Relaxed structures: P63/mmc Mg(10-11) on Fddd Ag2SO4(011)

5 cells of Mg(10-11) on 2 of Ag2SO4(011), with [1-543] along [21-1]; the film is strained by +3.1% and −2.1% in the plane and −0.5% along its normal. The learned potential PET-MAD placed the film on the substrate, for up to three pairs of terminations. DFT then relaxed up to 6 Å on each side of the interface, with the rest of the substrate held and the rest of the film rigid, and the same atoms of each slab alone.

The interface (Ag40Mg50O80S20), relaxed in r2SCAN+rVV10:
190
Lattice="5.7743 8.098 0 -5.7743 8.098 0 0 0 44.8" pbc="T T F"
O -2.095 4.506 7.16
O -2.264 8.555 7.162
O 3.51 8.555 7.162
O -2.095 12.604 7.16
Ag -0.119 5.317 7.526
Ag -4.235 9.367 7.532
Ag 1.54 9.367 7.532
Ag -0.119 13.415 7.526
O -0.504 1.856 8.103
O -3.852 5.903 8.111
O 1.922 5.903 8.111
O -0.504 9.954 8.103
S -2.994 4.694 8.309
S 2.78 4.694 8.309
S -1.358 8.742 8.306
S 4.416 8.742 8.306
O 1.897 3.509 8.464
O -0.473 7.558 8.456
O 5.301 7.558 8.456
O 1.896 11.607 8.464
O -2.212 4.867 9.575
O -2.134 8.913 9.576
O 3.641 8.913 9.576
O -2.212 12.966 9.575
Ag -0.172 3.493 9.831
Ag -4.18 7.54 9.831
Ag 1.594 7.54 9.831
Ag -0.172 11.591 9.831
Ag -1.409 6.719 10.828
Ag 4.365 6.719 10.828
Ag -2.929 10.768 10.828
Ag 2.846 10.768 10.828
O 0.85 1.332 11.123
O 0.593 5.382 11.123
O 0.85 9.43 11.123
O 0.593 13.48 11.123
O -0.844 2.666 12.199
O -3.487 6.715 12.199
O 2.288 6.715 12.199
O -0.844 10.764 12.199
S 0 1.453 12.337
S 1.444 5.502 12.337
S 0 9.551 12.337
S 1.444 13.6 12.337
O 2.288 4.29 12.475
O -0.844 8.338 12.475
O 4.93 8.338 12.475
O 2.288 12.388 12.475
O 0.844 1.578 13.551
O 0.599 5.627 13.551
O 0.844 9.676 13.551
O 0.599 13.725 13.551
Ag -1.444 4.348 13.771
Ag -2.887 8.397 13.771
Ag 2.887 8.397 13.771
Ag -1.444 12.446 13.771
Ag 1.444 3.473 14.858
Ag 0 7.522 14.858
Ag 1.444 11.571 14.858
Ag 0 15.62 14.858
O -2.043 6.243 15.078
O 3.731 6.243 15.078
O -2.288 10.292 15.078
O 3.487 10.292 15.078
O -0.6 3.531 16.154
O -3.731 7.58 16.154
O 2.043 7.58 16.154
O -0.6 11.629 16.154
S -1.444 2.318 16.292
S -2.887 6.367 16.292
S 2.887 6.367 16.292
S -1.444 10.416 16.292
O -0.6 1.106 16.43
O 2.043 5.155 16.43
O -0.6 9.204 16.43
O 2.043 13.253 16.43
O -2.043 6.492 17.506
O 3.731 6.492 17.506
O -2.288 10.541 17.506
O 3.487 10.541 17.506
Ag 0 5.213 17.726
Ag -4.331 9.262 17.726
Ag 1.444 9.262 17.726
Ag 0 13.311 17.726
Ag -2.887 4.338 18.814
Ag 2.887 4.338 18.814
Ag -1.444 8.387 18.814
Ag 4.331 8.387 18.814
O 0.844 3.059 19.033
O 0.599 7.108 19.033
O 0.844 11.157 19.033
O 0.6 15.206 19.033
O -0.844 4.396 20.11
O -3.487 8.445 20.11
O 2.288 8.445 20.11
O -0.844 12.495 20.11
S 0 3.184 20.248
S -4.331 7.233 20.248
S 1.444 7.233 20.248
S 0 11.282 20.248
O -0.844 1.971 20.385
O -3.487 6.02 20.385
O 2.288 6.02 20.385
O -0.844 10.069 20.385
O 0.847 3.295 21.478
O -5.176 7.382 21.465
O 0.597 7.377 21.469
O 0.85 11.372 21.47
Ag -1.431 14.15 21.647
Ag -1.363 6.033 21.696
Ag 2.903 10.111 21.678
Ag -2.859 10.045 21.798
Ag 1.334 13.322 22.541
Ag -0.037 1.266 22.843
Ag -0.083 9.229 22.819
O -2.2 4 22.874
Ag 1.2 5.102 22.891
O -2.179 12.114 22.869
O -2.098 7.71 23.143
O 3.84 7.818 23.089
O 2.14 9.267 24.031
O -3.789 9.102 24.132
O 1.899 6.848 24.23
S 2.854 7.945 24.17
S -1.539 12.019 24.207
S -1.745 3.985 24.289
S -2.997 7.853 24.301
O -0.446 13.056 24.275
O -3.935 6.689 24.372
O -0.955 10.683 24.422
O -1.216 2.627 24.642
O -0.799 5.049 24.555
O 2.779 12.167 25.184
O -2.556 12.328 25.237
O 3.575 8.088 25.501
O -2.221 7.898 25.561
Mg 1.08 13.363 25.573
Mg 2.86 10.111 25.809
Ag 1.234 1.801 26.255
Ag 0.411 7.931 26.312
Ag 0.002 10.754 26.995
Mg -2.741 12.066 27.232
Mg 3.415 7.121 27.33
Mg -2.165 8.819 27.377
Ag -0.17 13.294 28.035
Mg 0.514 5.934 28.24
Mg -5.172 7.801 28.158
Mg 2.321 12.041 28.183
Mg 0.158 2.849 28.326
Mg 1.227 9.041 28.515
Mg -1.246 10.919 29.756
Mg 4.14 9.201 29.975
Mg -1.436 7.591 30.131
Mg 4.231 6.031 30.163
Mg -1.435 4.426 30.297
Mg -4.207 5.941 30.483
Mg 1.739 4.261 30.599
Mg -4.025 9.228 30.587
Mg 1.638 7.457 30.822
Mg 1.664 10.845 30.852
Mg -0.211 2.7 32.638
Mg -0.211 5.939 32.638
Mg -0.211 9.179 32.638
Mg -0.211 12.418 32.638
Mg -0.211 15.657 32.638
Mg -2.876 4.322 33.069
Mg 2.898 5.941 33.069
Mg -2.876 7.561 33.069
Mg 2.898 9.181 33.069
Mg -2.876 10.8 33.069
Mg 1.052 4.321 35.023
Mg 1.052 7.56 35.023
Mg -4.722 9.18 35.023
Mg 1.052 10.8 35.023
Mg 1.052 14.039 35.023
Mg -1.614 2.704 35.492
Mg -1.614 5.943 35.492
Mg 4.16 7.563 35.492
Mg -1.614 9.182 35.492
Mg -1.614 12.422 35.492
Mg 2.302 5.942 37.472
Mg -3.473 7.561 37.472
Mg 2.302 9.181 37.472
Mg -3.473 10.801 37.472
Mg 2.302 12.42 37.472
Mg -0.336 1.085 37.864
Mg -0.337 4.325 37.864
Mg -0.337 7.564 37.864
Mg -0.337 10.803 37.864
Mg -0.337 14.042 37.864

The strained slab of P63/mmc Mg(10-11) alone (Mg50), relaxed in r2SCAN+rVV10:
50
Lattice="5.7743 8.098 0 -5.7743 8.098 0 0 0 23.04" pbc="T T F"
Mg -2.658 5.789 6.482
Mg 3.115 7.41 6.482
Mg -2.659 9.028 6.482
Mg 3.116 10.647 6.482
Mg -2.658 12.269 6.482
Mg 0.48 2.551 6.855
Mg 0.48 5.79 6.856
Mg 0.479 9.029 6.855
Mg 0.48 12.268 6.856
Mg 0.479 15.507 6.855
Mg -1.374 4.169 8.833
Mg -1.373 7.409 8.833
Mg 4.401 9.028 8.833
Mg -1.374 10.648 8.833
Mg -1.374 13.887 8.833
Mg 1.738 4.169 9.317
Mg -4.036 5.79 9.317
Mg 1.738 7.409 9.317
Mg -4.037 9.028 9.317
Mg 1.738 10.648 9.317
Mg -0.118 2.549 11.304
Mg -0.118 5.788 11.304
Mg -0.118 9.027 11.304
Mg -0.118 12.266 11.304
Mg -0.118 15.505 11.304
Mg -2.783 4.17 11.735
Mg 2.991 5.79 11.735
Mg -2.783 7.409 11.735
Mg 2.991 9.029 11.735
Mg -2.783 10.648 11.735
Mg 1.145 4.17 13.689
Mg 1.145 7.409 13.689
Mg -4.629 9.028 13.689
Mg 1.145 10.648 13.689
Mg 1.145 13.887 13.689
Mg -1.521 2.552 14.158
Mg -1.521 5.792 14.158
Mg 4.253 7.411 14.158
Mg -1.521 9.031 14.158
Mg -1.521 12.27 14.158
Mg 2.395 5.79 16.138
Mg -3.38 7.41 16.138
Mg 2.395 9.029 16.138
Mg -3.38 10.649 16.138
Mg 2.395 12.268 16.138
Mg -0.243 0.934 16.53
Mg -0.244 4.173 16.53
Mg -0.243 7.412 16.53
Mg -0.243 10.652 16.53
Mg -0.244 13.891 16.53
